Relaxed crystal structures

BaBeSiO4 (P63), relaxed in r2SCAN+rVV10:
{"group": "P6_3", "cell": {"a": 4.947, "c": 8.49}, "sites": [["Ba", "2a", 0, 0, 0.25], ["Be", "2b", "1/3", "2/3", 0.0671], ["Si", "2b", "1/3", "2/3", 0.4546], ["O", "2b", "1/3", "2/3", 0.2624], ["O", "6c", 0.6241, 0.001, 0.0121]]}

Al4Si2C5 (R-3m), relaxed in r2SCAN+rVV10:
{"group": "R-3m", "cell": {"a": 3.235, "c": 40.077}, "sites": [["Al", "6c", 0, 0, 0.3084], ["Al", "6c", 0, 0, 0.1897], ["Si", "6c", 0, 0, 0.0887], ["C", "3a", 0, 0, 0], ["C", "6c", 0, 0, 0.2597], ["C", "6c", 0, 0, 0.135]]}

Al4Si2C5 (R-3m), relaxed in r2SCAN+rVV10:
{"group": "R-3m", "cell": {"a": 3.264, "c": 38.807}, "sites": [["Al", "6c", 0, 0, 0.3075], ["Si", "6c", 0, 0, 0.1945], ["Al", "6c", 0, 0, 0.0834], ["C", "3a", 0, 0, 0], ["C", "6c", 0, 0, 0.2581], ["C", "6c", 0, 0, 0.1392]]}

SiB2O5 (P21), relaxed in r2SCAN+rVV10:
{"group": "P2_1", "cell": {"a": 6.761, "b": 5.757, "c": 4.974, "beta": 110.05}, "sites": [["Si", "2a", 0.8058, 0.979, 0.0983], ["B", "2a", 0.1974, 0.1275, 0.2919], ["B", "2a", 0.4481, 0.8596, 0.2048], ["O", "2a", 0.3967, 0.0326, 0.3559], ["O", "2a", 0.1584, 0.3384, 0.1616], ["O", "2a", 0.0374, 0.0086, 0.34], ["O", "2a", 0.6557, 0.8312, 0.2281], ["O", "2a", 0.2957, 0.7272, 0.0196]]}
